Relaxed surfaces of SiO2 (P41212)

Miller indices refer to the conventional cell with roughly a = 5.0 Å, c = 6.9 Å. A slab's termination, or an adsorbate's site, needn't be the most stable one. Unless it was free, the lattice is the bulk crystal's, which may come from another functional.

A (101) slab (16 O and 8 Si atoms), relaxed in RPBE with the first 6 atoms held:
24
Lattice="5.1402 0 0 0 8.8373 0 0 0 21.7465" pbc="T T F"
O 3.893 8.05 9.332
Si 3.65 6.443 9.472
O 1.247 2.65 10.705
O 3.817 6.023 11.041
Si 1.08 2.23 12.274
O 1.323 0.622 12.415
O 3.748 0.236 6.763
Si 4.076 0.514 8.241
O 1.354 3.465 8.227
Si 1.018 4.951 8.572
O 4.655 5.446 8.572
O 0.502 0.973 8.7
O 2.124 6.002 8.961
O 3.14 1.682 9.095
Si 1.578 2.036 9.17
Si 4.148 6.636 12.577
O 0.57 6.991 12.652
O 4.694 2.671 12.786
O 3.072 7.699 13.047
O 2.085 3.226 13.175
Si 3.588 3.721 13.175
O 3.924 5.207 13.519
Si 1.506 8.158 13.506
O 1.178 8.437 14.984

A (321) slab (64 O and 32 Si atoms), relaxed in r2SCAN with the first 36 atoms held:
96
Lattice="9.8816 0 0 -2.6874 12.843 0 0 0 24.2375" pbc="T T F"
Si 4.55 9.306 10.191
Si 2.427 3.926 10.274
O 8.573 4.524 10.286
Si 0.13 8.813 10.332
O 8.005 0.096 10.424
O 0.362 10.41 10.354
O 6.162 3.425 10.6
Si -0.174 11.818 10.927
O 1.22 4.678 11.034
O 4.319 7.962 11.052
O 4.217 10.601 11.091
O 3.634 3.689 11.316
Si -0.304 4.556 11.547
Si 4.767 12.019 11.629
O 1.032 12.617 11.641
Si 5.158 4.063 11.687
O 5.389 5.659 11.709
O 0.464 8.188 11.78
O -1.379 11.517 11.955
Si 4.854 7.068 12.282
O -0.535 3.212 12.408
O -0.637 5.851 12.447
O 3.561 12.771 12.39
O 5.974 11.781 12.672
Si 2.036 12.648 12.902
Si -0.087 7.268 12.985
O 6.059 7.866 12.997
Si -2.383 12.156 13.043
O 0.535 0.909 13.065
O 5.491 3.438 13.136
O 3.648 6.767 13.311
Si 0 2.317 13.638
O -1.293 8.02 13.745
O 4.39 1.101 13.803
O 1.805 11.304 13.763
O 1.12 7.031 14.028
O 2.035 12.671 6.185
O 4.808 5.839 7.033
O 1.57 0.397 7.524
O 2.73 7.43 7.605
Si 2.257 12.169 7.603
O 1.919 10.455 7.774
O 6.892 7.685 7.944
Si 6.024 6.256 8.105
Si 3.632 6.186 8.197
O -2.086 10.525 8.198
O 6.342 12.817 8.192
Si 2.341 8.945 8.253
Si -2.096 12.157 8.283
O 6.9 4.913 8.442
O 3.712 12.606 8.368
O 3.94 0.228 8.755
Si 2.522 0.947 8.759
O 3.794 9.306 8.83
Si 7.666 0.578 8.907
O 7.668 2.248 8.886
Si 7.317 9.01 8.855
O 2.831 4.971 9.014
O 4.877 6.568 9.227
O 1.247 8.339 9.292
O 2.262 2.411 9.477
Si 7.34 3.748 9.517
O -1.34 8.483 9.774
O 6.13 9.446 9.831
O -1.07 12.643 9.76
Si 4.856 2.542 14.284
Si 7.073 7.726 14.292
O 8.537 2.011 14.533
Si 2.648 7.314 14.459
O -2.095 11.439 14.455
O 1.056 3.118 14.551
O 3.599 3.471 14.838
O 2.823 8.946 14.761
O 6.881 6.283 14.976
Si 2.316 10.47 15.061
O 6.796 9.042 15.246
O 5.931 2.204 15.392
Si 7.491 2.4 15.708
Si 2.172 2.731 15.712
O 3.04 6.316 15.681
Si 7.324 10.494 15.676
O 3.526 11.459 15.701
Si 3.626 4.843 16.04
O 2.309 1.251 16.064
O 1.11 10.412 16.104
O 7.632 3.906 16.207
Si 4.802 12.222 16.226
O 5.161 4.881 16.391
Si 6.791 5.405 16.445
O 6.053 11.305 16.377
O 7.624 0.9 16.589
O 2.425 4.008 16.759
O -1.376 10.479 16.761
Si 0.084 10.946 17.236
O 7.228 6.203 17.662
O 0.516 11.538 18.55

A (212) slab (48 O and 24 Si atoms), relaxed in r2SCAN with the first 31 atoms held:
72
Lattice="8.5326 0 0 -2.9112 10.7576 0 0 0 25.5109" pbc="T T F"
Si 2.133 2.429 10.611
O 2.734 10.279 10.608
O 0.552 2.155 10.779
O 6.603 3.046 10.94
Si 3.237 5.276 11
O 4.818 4.963 11.071
O -0.275 7.811 11.154
Si 7.805 2.33 11.743
O 2.965 1.906 11.89
Si 3.187 10.556 12.132
O 7.299 0.872 12.209
O -0.506 10.149 12.322
O 2.734 5.661 12.483
Si -0.778 8.568 12.486
O 6.174 8.295 12.653
O 3.692 9.186 12.814
O 4.818 0.345 12.945
Si 3.237 0.658 12.874
O -0.275 3.193 13.028
Si 4.894 8.47 13.617
O 0.054 8.045 13.765
Si 3.187 5.938 14.006
O 4.388 7.011 14.083
O -0.506 5.531 14.196
O 2.734 1.043 14.357
Si -0.778 3.95 14.36
O 6.174 3.677 14.527
O 3.692 4.568 14.688
Si 0.326 6.797 14.749
O 1.906 6.485 14.819
O 5.346 9.333 14.902
O 4.014 1.433 7.358
O 4.879 9.667 7.837
O -0.946 10.357 8.386
Si 2.883 0.941 8.469
O 6.413 0.912 8.586
Si 5.09 1.81 8.604
O 2.668 8.868 8.659
O 5.367 3.438 8.841
Si -2.356 9.555 8.785
O 1.977 2.148 8.973
O 0.611 7.016 8.957
O -1.846 8.007 9.012
Si 3.811 10.151 9.203
Si 2.058 7.579 9.257
O 4.028 1.119 9.68
Si -0.838 7.051 9.796
O -1.473 5.534 9.874
O 2.996 6.583 10.032
Si 5.982 4.286 10.13
O 5.278 10.023 10.093
O 2.404 4.034 10.501
Si 4.932 3.944 15.541
O 0.043 3.157 15.594
Si 3.42 1.232 15.848
O 4.393 2.509 16.03
O -0.427 7.234 16.069
Si 0.532 1.78 16.205
O 1.202 10.624 16.224
O 8.068 0.611 16.447
Si 4.974 9.663 16.47
O 2.019 1.644 16.678
O 5.59 4.878 16.717
O 3.443 9.371 16.87
O -2.171 9.107 17.188
Si -0.848 8.095 17.379
Si 1.884 9.89 17.594
Si 5.494 6.173 17.717
O 0.548 8.769 17.828
O 4.125 6.722 18.054
O -1.618 6.811 18.156
O 5.06 0.043 18.785

A (210) slab (40 O and 20 Si atoms), relaxed in r2SCAN with the first 24 atoms held:
60
Lattice="6.9257 0 0 0 11.1445 0 0 0 24.7655" pbc="T T F"
O 3.942 3.445 10.446
Si 0 8.474 10.364
Si 5.194 2.439 10.596
O 1.253 7.752 11.079
O 2.21 0.293 11.167
O 2.984 5.761 11.219
O 6.447 3.154 11.318
O 5.673 8.623 11.37
O 4.715 1.164 11.458
Si 1.731 6.476 11.941
O 0.479 5.471 12.09
Si 3.463 0.442 12.172
Si 0 4.016 12.593
O 3.942 10.131 12.675
Si 5.194 9.126 12.824
O 1.253 3.294 13.308
O 2.984 1.304 13.448
O 2.21 6.979 13.396
O 6.447 9.841 13.547
O 5.673 4.165 13.598
O 4.715 7.851 13.686
Si 1.731 2.018 14.17
O 0.479 1.013 14.319
Si 3.463 7.128 14.401
O 6.358 0.612 6.895
O 0.45 3.102 7.534
O 6.495 5.618 7.63
O 4.5 7.896 7.786
O 1.818 7.651 7.921
Si 6.856 1.508 8.017
Si 0.648 4.534 8.078
Si 3.041 8.515 8.183
Si 5.401 6.652 8.382
O 1.312 1.019 8.843
O 4.36 5.586 8.991
O 2.97 9.933 8.967
O 1.873 4.741 9.066
O 5.75 1.986 9.173
O 6.384 7.361 9.373
Si 1.758 10.881 9.678
O 0.474 9.901 9.835
Si 3.297 4.839 9.935
Si 6.76 10.763 14.83
O 3.937 5.702 14.93
Si 5.221 4.721 15.087
O 2.921 8.241 15.393
O 2.288 2.472 15.593
O 5.336 10.861 15.699
O 6.433 5.669 15.798
O 0.897 10.016 15.774
O 4.774 3.439 15.922
Si 1.938 8.951 16.383
Si 6.504 7.087 16.582
Si 3.393 2.95 16.749
Si 4.111 11.068 16.687
O 5.281 7.952 16.844
O 1.037 7.707 16.979
O 3.032 9.985 17.135
O 3.913 1.356 17.231
O 2.895 3.846 17.871

A (211) slab (40 O and 20 Si atoms), relaxed in r2SCAN with the first 23 atoms held:
60
Lattice="8.5326 0 0 -2.7101 9.5026 0 0 0 24.2382" pbc="T T F"
O 0.174 9.161 10.267
O 5.467 7.45 10.423
O 3.116 2.234 10.709
O 0.703 3.371 10.771
Si 0.627 7.705 10.793
Si 2.284 3.582 11.013
Si -0.577 2.45 11.103
O -0.653 6.993 11.467
O 6.754 3.36 11.676
Si 6.299 7.115 11.763
O 1.829 7.807 11.864
O -0.124 1.325 12.168
O 5.796 5.717 12.389
O 2.556 4.005 12.545
O 6.027 8.292 12.831
Si 6.249 4.26 12.915
O 3.615 9.43 12.893
Si 7.905 0.137 13.135
Si 2.334 8.508 13.225
O 4.968 3.549 13.589
O 1.133 9.419 13.798
Si 3.388 3.67 13.885
O -1.083 4.362 13.986
O 4.919 3.479 6.804
O 6.858 1.695 7.643
Si 4.629 4.685 7.919
O 3.033 5.136 7.88
Si 5.371 2.388 8.017
O 5.414 6.139 8.037
O 5.368 8.896 8.236
O 4.123 1.345 8.446
Si 8.135 0.987 8.556
O 1.292 1.271 8.748
Si 4.962 7.468 8.897
O 5.256 3.666 9.095
O 3.361 7.391 9.063
Si 2.467 6.043 9.16
Si 2.836 1.114 9.495
O 1.025 6.708 9.526
O 7.461 1.511 9.916
O 2.77 4.94 10.293
O 2.712 7.294 14.228
O 2.909 2.257 14.473
O 8.211 0.55 14.655
O 3.025 4.763 14.983
Si 3.539 0.87 15.14
Si 2.413 6.176 15.315
Si -0.656 5.039 15.417
O 0.758 5.941 15.505
O 2.114 0.183 15.766
O 6.466 5.906 15.853
Si 0.553 0.3 15.981
O 4.752 0.974 16.083
Si 5.285 6.896 16.255
O 3.732 6.603 16.404
O -0.485 3.846 16.461
O 5.787 8.337 16.56
O 0.093 1.396 17.077
Si 7.756 2.66 17.523
O 7.001 2.886 18.807

A (221) slab (56 O and 28 Si atoms), relaxed in r2SCAN with the first 28 atoms held:
84
Lattice="7.0484 0 0 3.5242 14.2926 0 0 0 25.6376" pbc="T T F"
O 3.983 13.201 10.782
Si 3.524 1.093 11.156
Si 9.176 10.008 11.229
Si 7.048 4.629 11.302
O 3.983 6.815 11.677
O 2.303 0.398 11.947
O 6.589 3.192 11.872
O 8.27 11.108 11.983
Si 4.921 13.364 12.083
O 4.745 1.326 12.183
O 5.827 12.036 12.219
O 3.065 9.243 12.295
O 7.508 5.62 12.489
Si 5.652 2.427 12.937
Si 3.524 7.805 12.864
Si 7.048 11.341 13.01
O 3.983 13.527 13.384
O 6.589 9.904 13.579
O 4.745 3.528 13.691
O 2.303 7.11 13.655
Si 8.445 5.783 13.791
O 2.303 4.456 13.927
O 4.745 8.038 13.891
O 6.589 1.662 14.002
O 7.508 12.332 14.197
Si 7.048 0.224 14.572
Si 5.652 9.139 14.645
Si 3.524 3.76 14.717
O 4.69 5.387 6.697
O 7.505 14.257 7.196
O 4.059 9.309 7.546
O 2.033 5.441 7.573
Si 3.704 5.373 7.847
O 6.75 4.245 8.039
Si 5.081 10.215 8.19
O 5.875 1.56 8.337
Si 6.921 2.674 8.256
Si 4.875 0.064 8.416
Si 7.772 5.492 8.424
O 6.577 9.694 8.6
O 1.367 2.37 8.717
O 4.817 11.727 8.7
O 9.512 13.173 8.744
O 3.605 3.947 8.792
O 7.354 6.986 8.755
O 3.925 6.461 9.098
Si 7.047 8.433 9.509
Si 3.509 12.268 9.549
Si 2.397 3.325 9.571
O 4.099 0.37 9.872
O 1.217 4.581 10.066
O 2.95 10.856 10.148
Si 4.867 6.666 10.352
O 5.763 8.017 10.4
O 5.851 5.346 10.517
O 8.28 8.871 10.451
O 2.874 2.585 10.885
O 7.511 5.937 15.087
O 4.656 10.2 15.344
O 9.506 13.631 15.302
O 1.227 0.513 15.569
O 2.663 2.684 15.569
Si 8.445 12.465 15.555
O 6.589 8.354 15.719
O 4.145 4.85 15.765
O 9.188 11.05 15.873
O 5.014 1.656 16.236
Si 7.072 6.938 16.263
Si 1.76 1.7 16.5
Si 3.585 10.507 16.573
O 7.668 13.266 16.795
O 3.353 8.759 16.972
O 7.498 2.411 17.219
Si 4.785 5.138 17.205
O 5.991 6.184 17.157
Si 4.279 0.523 17.275
O 8.336 7.118 17.284
Si 2.829 7.377 17.383
Si 5.895 2.275 17.49
O 2.781 1.083 17.593
O 4.034 11.244 17.826
O 5.287 3.765 17.897
O 3.616 6.105 17.931
O 5.344 1.049 18.462

A (113) slab (48 O and 24 Si atoms), relaxed in r2SCAN with the first 30 atoms held:
72
Lattice="7.0484 0 0 3.5242 12.639 0 0 0 26.8748" pbc="T T F"
O 0.459 1.037 11.095
O 9.352 10.416 11.16
O 3.065 5.357 11.259
Si 3.524 9.37 11.273
O 4.745 3.391 11.622
Si 8.445 11.487 11.956
O 8.27 6.943 12.29
Si 7.048 0.965 12.639
O 6.589 4.977 12.653
O 3.983 9.298 12.818
O 9.352 12.557 12.753
Si 5.652 3.693 12.922
O 7.508 10.728 13.026
O 5.827 7.468 13.091
O 6.589 2.409 13.191
Si 7.048 6.422 13.205
O 1.221 0.443 13.554
Si 4.921 8.539 13.888
O 4.745 3.995 14.221
O 3.065 2.029 14.584
Si 7.048 10.656 14.571
O 7.508 6.35 14.749
O 5.827 9.609 14.684
Si 2.127 0.745 14.853
O 2.303 4.52 15.022
O 3.983 7.78 14.957
Si 3.524 3.474 15.136
O 6.589 12.1 15.122
O 8.27 10.134 15.485
Si 8.445 5.591 15.819
O 7.274 1.402 6.147
Si 7.005 2.273 7.342
O 5.891 3.407 7.538
O 6.042 6.015 7.866
O 4.238 8.848 8.096
Si 5.507 4.604 8.55
O 0.707 2.283 8.763
O 6.57 10.317 8.81
Si 5.438 9.101 8.983
O 4.028 4.217 9.101
Si 6.786 6.449 9.287
O 2.011 0.13 9.377
O 8.376 6.504 9.594
O 6.211 7.873 9.769
O 6.326 4.99 9.945
Si 6.131 11.382 9.921
Si 1.486 1.557 9.96
O 4.889 10.124 10.482
O 2.505 2.67 10.569
Si 3.562 3.923 10.637
O 3.175 7.911 10.766
O 7.304 11.944 10.888
Si 2.158 6.668 10.97
O 5.96 2.018 15.865
O 1.212 0.969 16.2
Si 3.449 7.834 16.478
O 9.854 11.846 16.521
O 2.31 6.661 16.614
Si 6.714 0.727 16.667
O 3.911 3.254 16.724
Si 8.943 10.478 16.949
O 7.51 4.902 16.958
O 3.064 9.262 17.007
Si 5.306 2.587 17.261
O 4.717 7.269 17.438
O 6.017 1.361 18.088
Si 6.486 5.15 18.106
O 7.991 10.539 18.147
O 5.64 3.87 18.329
Si 5.348 7.688 18.865
O 6.455 6.429 19.01
O 4.962 8.586 20.001

A (113) slab (48 O and 24 Si atoms), relaxed in r2SCAN with the first 27 atoms held:
72
Lattice="7.0484 0 0 3.5242 12.639 0 0 0 26.5021" pbc="T T F"
Si 7.048 12.318 10.901
O 8.27 6.339 11.25
Si 1.397 1.796 11.584
O 4.745 9.891 11.918
Si 3.524 3.913 12.267
O 3.065 7.925 12.281
O 2.303 2.866 12.38
O 7.508 12.246 12.445
Si 2.127 6.641 12.549
O 0.459 1.037 12.653
O 9.352 10.416 12.719
O 3.065 5.357 12.818
Si 3.524 9.37 12.832
O 4.745 3.391 13.181
Si 8.445 11.487 13.515
O 8.27 6.943 13.849
Si 7.048 0.965 14.198
O 6.589 4.977 14.212
O 9.352 12.557 14.311
O 3.983 9.298 14.376
Si 5.652 3.693 14.48
O 5.827 7.468 14.65
O 7.508 10.728 14.584
O 6.589 2.409 14.749
Si 7.048 6.422 14.763
O 1.221 0.443 15.112
Si 4.921 8.539 15.446
O 3.164 8.203 7.559
O 7.494 12.173 7.648
O 6.409 0.808 8.311
Si 8.809 12.2 8.405
O 8.155 6.682 8.734
Si 2.703 7.066 8.69
O 9.595 10.778 8.684
O 3.699 5.736 8.766
Si 3.32 9.374 8.754
O 5.346 3.244 8.964
O 4.837 9.706 9.19
Si 6.035 1.845 9.481
Si 4.777 4.72 9.525
O 6.051 5.634 9.924
O 2.807 8.246 9.856
O 4.88 0.403 10.078
Si 7.217 6.762 10.086
O 7.255 2.247 10.491
O 6.5 8.174 10.518
O 6.757 10.815 10.459
Si 5.68 9.597 10.556
O 2.322 0.74 10.784
O 3.944 4.104 10.754
O 2.469 5.013 15.492
O 4.75 3.927 15.82
O 2.868 2.184 16.142
Si 7.141 10.587 16.143
O 5.927 9.544 16.239
Si 3.217 3.759 16.32
O 7.378 6.126 16.327
Si 2.185 0.73 16.397
O 3.83 8.149 16.564
O 6.745 12.109 16.586
Si 1.796 5.648 16.878
O 8.497 9.842 16.935
Si 2.571 8.491 17.501
O 1.223 0.836 17.698
O 2.485 4.375 17.709
O 2.049 7.002 17.758
Si 6.699 0.735 18.003
O 5.708 1.877 17.956
O 9.913 11.826 18.232
Si 8.862 10.65 18.658
O 2.798 9.326 18.845
O 7.519 10.902 19.308

A (104) slab (56 O and 28 Si atoms), relaxed in r2SCAN with the first 30 atoms held:
84
Lattice="4.984 0 0 0 21.1047 0 0 0 24.9992" pbc="T T F"
O 1.953 6.16 10.431
O 0.539 14.105 10.518
Si 0.988 1.34 10.779
Si 3.48 6.128 10.949
O 3.031 14.468 11.211
O 4.445 1.307 11.297
O 1.304 16.413 11.548
O 1.188 19.021 11.462
Si 1.504 14.814 11.597
O 3.796 7.451 11.815
Si 3.996 9.05 11.767
O 3.68 4.843 11.902
O 1.953 1.452 12.066
O 0.539 9.397 12.153
Si 0.988 17.736 12.415
Si 3.48 1.42 12.584
O 3.031 9.76 12.846
O 4.445 17.704 12.933
O 1.188 14.313 13.097
Si 1.504 10.106 13.233
O 1.304 11.705 13.184
Si 3.996 4.342 13.402
O 3.68 0.135 13.538
O 3.796 2.743 13.451
O 1.953 17.849 13.702
O 0.539 4.689 13.789
Si 0.988 13.028 14.05
Si 3.48 17.817 14.22
O 3.031 5.052 14.482
O 4.445 12.996 14.568
O 3.605 19.239 6.892
O 1.777 15.493 6.963
O 0.393 2.632 7.316
Si 4.022 1.89 7.765
O 2.934 3.069 7.833
Si 3 15.731 7.823
Si 1.383 9.311 7.993
O 2.753 10.165 8.054
O 3.827 0.463 8.205
O 1.252 4.958 8.247
O 3.777 17.02 8.279
Si 3.946 18.68 8.334
Si 1.428 3.33 8.355
O 1.273 7.756 8.467
O 0.293 10.348 8.548
O 3.665 14.487 8.63
O 0.478 18.87 8.883
Si 0.986 6.26 9.157
Si 3.824 10.694 9.18
O 4.433 6.182 9.639
O 2.991 19.116 9.584
O 1.156 2.705 9.824
O 3.773 12.189 9.778
O 1.336 0.044 9.93
Si 1.485 19.529 9.934
Si 3.991 13.827 10.041
O 3.572 9.602 10.334
O 1.08 9.554 14.665
Si 1.5 5.329 14.958
O 3.828 19.112 15.069
Si 3.977 20.732 15.065
O 1.281 6.967 15.221
O 3.648 16.451 15.175
O 0.499 0.04 15.415
O 1.941 12.974 15.36
Si 1.332 8.462 15.819
Si 3.478 12.897 15.842
O 2.97 0.286 16.116
O 1.173 4.669 16.369
O 2.785 8.808 16.451
O 3.765 11.4 16.533
Si 3.92 15.826 16.644
Si 1.454 0.477 16.665
O 1.285 2.136 16.72
O 3.744 14.198 16.752
O 1.335 18.693 16.794
O 0.261 8.991 16.945
Si 3.875 9.845 17.006
Si 0.508 3.426 17.176
O 0.442 16.088 17.166
Si 1.53 17.266 17.235
O 2.885 16.524 17.683
O 4.269 3.664 18.036
O 1.113 21.022 18.107

A (112) slab (40 O and 20 Si atoms), relaxed in r2SCAN+rVV10 with the first 22 atoms held:
60
Lattice="6.9256 0 0 0 9.6678 0 0 0 25.8928" pbc="T T F"
Si 3.463 5.513 10.829
O 3.093 7.059 11.117
O 2.21 4.564 11.193
O 0.369 2.786 11.692
O 1.253 8.868 11.708
O 3.832 1.539 11.784
O 4.716 5.124 11.768
O 5.673 9.429 12.284
O 6.556 6.934 12.36
Si 0 8.479 12.648
Si 4.766 0.922 12.946
Si 5.622 5.756 12.946
Si 0 3.032 13.245
O 6.556 4.578 13.533
O 5.673 2.083 13.609
O 3.832 0.305 14.108
O 4.716 6.388 14.124
O 1.253 2.644 14.185
O 0.369 8.726 14.201
O 2.21 6.948 14.7
O 3.093 4.453 14.776
Si 3.463 5.999 15.064
O 4.148 0.053 7.136
O 6.495 1.553 7.563
O 5.928 6.707 7.553
O 5.367 4.069 7.846
Si 5.393 0.361 7.936
Si 6.056 2.778 8.506
Si 5.275 5.543 8.541
Si 6.693 7.448 8.857
O 6.115 8.957 8.937
O 3.801 5.418 9.237
O 1.333 7.652 9.247
O 4.931 1.725 9.34
O 0.28 3.52 9.35
O 6.184 6.18 9.793
O 2.381 2.301 9.851
O 3.171 9.435 9.99
Si 3.569 1.304 10.219
Si 1.355 3.331 10.543
Si 2.183 8.251 10.502
Si 2.183 3.261 15.39
Si 1.355 8.181 15.35
Si 3.569 0.54 15.674
O 3.171 2.077 15.903
O 2.381 9.211 16.041
O 6.184 5.332 16.099
O 0.28 7.992 16.543
O 4.931 0.119 16.553
O 1.333 3.86 16.645
O 3.801 6.094 16.656
O 6.115 2.555 16.955
Si 6.693 4.064 17.036
Si 5.275 5.969 17.352
Si 6.056 8.734 17.386
Si 5.393 1.483 17.957
O 5.367 7.443 18.047
O 6.495 0.291 18.329
O 5.928 4.804 18.34
O 4.148 1.791 18.757

A (001) slab (16 O and 8 Si atoms), relaxed in r2SCAN+rVV10:
24
Lattice="4.8971 0 0 0 4.8971 0 0 0 26.3283" pbc="T T F"
O 3.759 3.234 6.875
Si 3.36 1.947 7.56
O 1.886 1.331 7.686
O 4.297 1.046 8.503
Si 0.949 0.865 8.919
O 1.194 4.229 9.343
O 1.281 1.777 10.22
Si 1.53 3.318 10.629
O 3.081 3.501 11.041
O 0.631 3.712 11.912
Si 3.979 3.906 12.321
O 3.722 0.551 12.719
O 3.624 2.999 13.609
Si 3.366 1.457 14.008
O 1.818 1.263 14.417
O 4.264 1.052 15.288
Si 0.919 0.869 15.699
O 1.168 4.225 16.108
O 1.255 1.781 16.985
Si 1.499 3.313 17.409
O 3.049 3.495 17.825
O 0.563 3.779 18.642
Si 3.986 4.396 18.769
O 3.587 0.786 19.453

A (101) slab (40 O and 20 Si atoms), relaxed in r2SCAN+rVV10 with the first 24 atoms held:
60
Lattice="4.8971 0 0 0 8.3357 0 0 0 33.0423" pbc="T T F"
O 3.073 7.115 12.755
Si 1.527 7.573 12.809
O 1.824 2.857 12.88
Si 3.37 3.049 13.298
O 3.75 4.619 13.323
O 1.147 8.082 14.294
O 3.596 2.466 14.786
O 1.302 5.929 15.756
Si 0.922 7.499 15.781
O 4.272 7.692 16.199
Si 3.975 2.976 16.271
O 0.625 3.433 16.324
O 3.073 4.238 16.718
Si 1.527 4.696 16.772
O 1.824 8.315 16.843
Si 3.37 0.172 17.261
O 3.75 1.742 17.286
O 1.147 5.205 18.256
O 3.596 7.925 18.749
O 1.302 3.052 19.719
Si 0.922 4.622 19.744
Si 3.975 0.099 20.234
O 4.272 4.815 20.162
O 0.625 0.556 20.287
O 1.394 2.903 7.87
O 3.522 6.809 7.962
O 0.558 0.393 8.543
O 4.325 4.496 8.68
Si 1.554 1.596 8.821
Si 3.986 8.085 8.828
O 3.053 1.089 8.888
Si 0.916 4.057 8.908
O 1.851 5.28 9.211
Si 3.448 5.755 9.396
O 1.117 2.578 10.201
O 3.92 7.24 10.202
O 3.609 5.035 10.926
O 1.326 0.496 11.769
Si 0.914 2.046 11.831
O 4.267 2.238 12.206
Si 3.966 5.84 12.272
O 0.62 6.317 12.373
O 3.068 1.354 20.67
Si 1.518 1.831 20.77
O 1.818 5.433 20.836
Si 3.362 5.625 21.211
O 3.774 7.175 21.273
O 1.161 2.636 22.117
O 1.471 0.432 22.84
O 3.566 5.094 22.841
Si 0.999 1.916 23.647
O 4.3 2.392 23.832
Si 3.365 3.614 24.134
Si 4.002 6.075 24.221
O 0.604 6.582 24.154
Si 1.538 7.922 24.214
O 1.877 3.175 24.362
O 3.007 7.279 24.5
O 1.073 0.862 25.081
O 3.843 4.768 25.172

A (221) slab (56 O and 28 Si atoms), relaxed in r2SCAN+rVV10 with the first 34 atoms held:
84
Lattice="6.9256 0 0 3.4628 13.9284 0 0 0 26.3314" pbc="T T F"
O 4.716 5.192 10.886
Si 8.229 7.306 11.048
O 2.21 5.97 11.086
O 4.716 9.421 11.209
O 6.556 3.339 11.323
O 7.295 13.762 11.412
Si 6.926 1.869 11.882
Si 3.463 5.349 11.891
Si 5.622 10.573 11.886
O 3.093 3.879 12.45
O 7.295 7.384 12.361
O 4.716 11.726 12.564
O 5.673 1.248 12.686
Si 8.229 13.84 12.725
O 9.136 12.504 12.763
O 1.253 2.026 12.886
O 6.556 9.873 13
O 3.832 6.368 13.089
Si 2.159 3.179 13.563
Si 6.926 8.403 13.559
Si 3.463 11.883 13.568
O 7.295 13.918 14.038
O 3.093 10.413 14.127
O 1.253 4.331 14.241
O 5.673 5.109 14.44
Si 4.766 6.445 14.402
O 5.673 7.781 14.363
O 8.178 8.56 14.563
O 3.093 2.478 14.677
O 3.832 12.901 14.766
Si 3.463 1.008 15.236
Si 6.926 4.488 15.245
Si 9.085 9.712 15.24
O 3.832 6.523 15.715
O 3.912 3.171 7.222
O 9.275 11.998 7.329
O 4.462 0.548 8
Si 9.066 13.385 8.178
O 0.114 0.149 8.343
Si 3.795 2.082 8.276
O 7.647 9.91 8.372
Si 8.898 10.773 8.374
O 2.287 1.719 8.902
O 6.001 4.932 9.021
O 3.372 10.083 8.984
Si 1.327 0.526 9.344
O 4.45 7.483 9.478
O 8.476 12.416 9.497
O 5.71 13.115 9.478
O 4.643 2.566 9.722
Si 5.612 6.377 9.681
O 7.01 7.089 9.971
Si 3.725 8.903 10.033
Si 5.525 3.801 10.127
Si 7.016 12.645 10.278
O 0.514 0.876 10.723
O 2.316 8.508 10.767
O 6.686 11.206 10.886
O 2.025 0.716 15.849
O 7.981 10.73 15.854
Si 4.669 13.313 16.104
O 6.643 3.213 16.152
O 7.46 5.735 16.215
O 4.645 0.87 16.331
O 3.046 8.88 16.379
O 5.841 12.259 16.511
O 5.581 9.836 16.935
Si 6.757 10.997 16.939
Si 3.428 7.272 17.073
O 3.578 13.747 17.165
Si 5.628 0.479 17.595
Si 8.065 5.406 17.633
Si 4.133 9.662 17.611
Si 6.021 3.439 17.714
O 4.931 4.538 17.742
O 2.295 6.449 17.911
O 3.249 10.892 18.023
O 4.242 8.102 18.194
O 5.905 1.932 18.302
O 7.486 10.941 18.347
O 7.512 4.187 18.422
O 8.512 13.217 18.494
Si 8.838 11.662 19.037
O 9.189 11.379 20.482

A (301) slab (56 O and 28 Si atoms), relaxed in r2SCAN+rVV10 with the first 32 atoms held:
84
Lattice="4.8971 0 0 0 20.8207 0 0 0 25.0176" pbc="T T F"
O 1.302 3.727 10.211
O 1.824 6.347 10.308
O 3.596 0.155 10.632
Si 3.37 6.684 10.621
Si 0.922 11.744 11.223
O 1.147 18.273 11.212
O 4.272 12.081 11.537
Si 1.527 2.973 11.62
O 3.75 14.701 11.633
O 0.625 1.635 11.687
O 3.073 2.529 11.744
Si 3.975 1.191 11.811
O 1.302 10.283 11.798
O 1.824 12.903 11.894
O 3.596 6.711 12.219
Si 3.37 13.241 12.208
O 1.147 4.009 12.799
Si 0.922 18.3 12.81
O 4.272 18.638 13.123
O 3.75 0.437 13.22
Si 1.527 9.529 13.206
O 0.625 8.191 13.273
O 3.073 9.085 13.331
Si 3.975 7.748 13.398
O 1.302 16.84 13.384
O 1.824 19.459 13.481
O 3.596 13.268 13.805
Si 3.37 19.797 13.795
Si 0.922 4.036 14.396
O 1.147 10.565 14.385
O 4.272 4.373 14.71
O 3.75 6.993 14.806
O 2.493 11.825 7.566
O 0.973 4.527 8.071
O 3.153 9.348 8.136
O 0.669 13.843 8.105
O 4.366 20.52 8.098
O 0.32 7.169 8.193
Si 2.062 10.515 8.414
O 2.356 2.061 8.474
O 0.672 9.732 8.492
Si 1.959 13.132 8.476
Si 0.769 19.797 8.577
Si 4.49 8.553 8.698
O 0.784 18.217 8.706
Si 1.065 2.995 8.787
O 2.106 20.503 8.781
O 4.69 2.012 8.926
Si 3.421 0.848 8.999
Si 0.736 5.81 9.119
O 3.126 13.974 9.248
O 1.618 11.675 9.7
O 4.249 5.535 9.922
O 0.137 15.995 9.911
O 2.613 16.537 9.9
Si 1.163 17.207 9.962
Si 3.611 15.268 10.098
O 3.927 8.163 10.171
O 1.48 2.558 14.846
Si 1.162 16.273 14.92
O 1.8 5.185 15.096
Si 3.611 14.334 15.056
O 0.164 15.005 15.118
O 2.584 15.546 15.108
O 4.065 19.867 15.318
O 0.677 17.567 15.77
Si 3.185 4.909 15.899
Si 0.972 9.872 16.019
O 2.241 8.708 16.092
Si 3.514 7.725 16.231
O 4.554 11.037 16.236
Si 2.039 2.166 16.32
O 3.232 13.324 16.312
Si 3.217 11.743 16.441
O 3.113 0.983 16.532
O 4.805 8.658 16.544
Si 4.407 18.41 16.542
Si 4.507 0.206 16.605
O 2.769 3.55 16.824
O 0.698 1.376 16.879
O 3.422 6.192 16.946
O 1.917 11.021 16.92
O 3.116 17.699 16.913
O 0.043 19.717 17.452
